Relaxed structures from a DFT study of the aqueous oxidation of the Si-Si bond of SiH2(OH)-Si(SiH3)(GeH3)2 (a cluster model of SiGe) by HO2⁻; 3 further explicit waters, multistep oxidation

They can include metastable forms and fragments. Learned potentials proposed many of the starting structures.

The reactants' complex (2 Ge, 19 H, 6 O and 3 Si atoms, charge -1, singlet), relaxed in B3LYP-D4 in a continuum of water:
30
pbc="F F F"
O -0.918 -0.029 1.388
Si 0.381 -0.96 1.598
Si 1.774 -0.938 -0.306
Si 3.438 -2.581 -0.193
Ge 2.857 1.176 -0.604
Ge 0.455 -1.334 -2.263
O -3.996 1.728 0.229
O -3.243 2.603 -0.639
O -0.791 2.393 0.4
O -2.804 1.21 2.849
O -2.852 -0.623 -0.273
H -3.655 0.819 -0.024
H 0.026 -2.395 1.851
H 1.218 -0.543 2.769
H 4.319 -2.372 0.99
H 4.299 -2.564 -1.407
H 2.84 -3.94 -0.078
H 1.864 2.251 -1.103
H 3.475 1.688 0.716
H 3.991 1.084 -1.65
H 1.32 -1.376 -3.543
H -0.305 -2.676 -2.166
H -0.594 -0.215 -2.445
H -2.316 2.566 -0.253
H -0.777 1.452 0.766
H -0.099 2.414 -0.278
H -2.065 0.706 2.414
H -3.302 1.551 2.081
H -2.475 -0.647 -1.165
H -2.066 -0.448 0.339

The products' complex (2 Ge, 19 H, 6 O and 3 Si atoms, charge -1, singlet), relaxed in B3LYP-D4 in a continuum of water:
30
pbc="F F F"
O -0.001 -1.218 -1.342
Si 0.918 -1.764 -0.154
Si 0.898 0.633 1.853
Si -0.891 -0.17 3.153
Ge 0.177 2.547 0.6
Ge 2.696 1.304 3.285
O 0.822 0.814 -2.868
O 1.469 -0.547 0.839
O -2.432 -0.298 -0.916
O -0.613 -2.481 -3.583
O -3.087 -1.131 -3.517
H 1.022 1.552 -2.274
H 0.179 -2.709 0.736
H 2.156 -2.433 -0.639
H -2.017 -0.637 2.302
H -0.466 -1.301 4.023
H -1.385 0.931 4.025
H -1.165 2.323 -0.13
H 1.233 2.918 -0.467
H 0.003 3.763 1.536
H 2.217 2.379 4.284
H 3.242 0.106 4.092
H 3.863 1.898 2.466
H 0.532 0.073 -2.264
H -2.333 0.65 -0.744
H -1.491 -0.634 -1.033
H -0.002 -2.151 -4.258
H -0.327 -2.032 -2.731
H -2.251 -1.629 -3.66
H -2.964 -0.756 -2.616

An intermediate (2 Ge, 19 H, 6 O and 3 Si atoms, charge -1, singlet), relaxed in B3LYP-D4 in a continuum of water:
30
pbc="F F F"
O -0.557 2.59 0.043
Si 0.377 1.493 -1.033
Si -0.765 -0.49 -0.364
Si -2.545 -0.843 -1.846
Ge -1.851 -0.338 1.768
Ge 0.412 -2.571 -0.255
O 1.645 0.549 -2.033
O 1.052 -0.307 -3.046
O 2.094 0.017 2.23
O 3.442 -0.516 -0.201
O 0.557 2.306 2.471
H -1.522 2.532 -0.023
H 1.624 2.019 -0.402
H -0.197 2.051 -2.301
H -3.381 0.386 -1.972
H -2.077 -1.195 -3.215
H -3.448 -1.939 -1.392
H -2.579 1.009 1.98
H -2.92 -1.449 1.922
H -0.865 -0.516 2.945
H 1.358 -2.823 -1.447
H -0.599 -3.746 -0.224
H 1.249 -2.681 1.041
H 0.768 0.331 -3.725
H 1.537 0.831 2.298
H 1.465 -0.716 2.315
H 2.974 -0.309 0.637
H 2.817 -0.222 -0.904
H -0.133 2.113 3.123
H 0.069 2.435 1.61
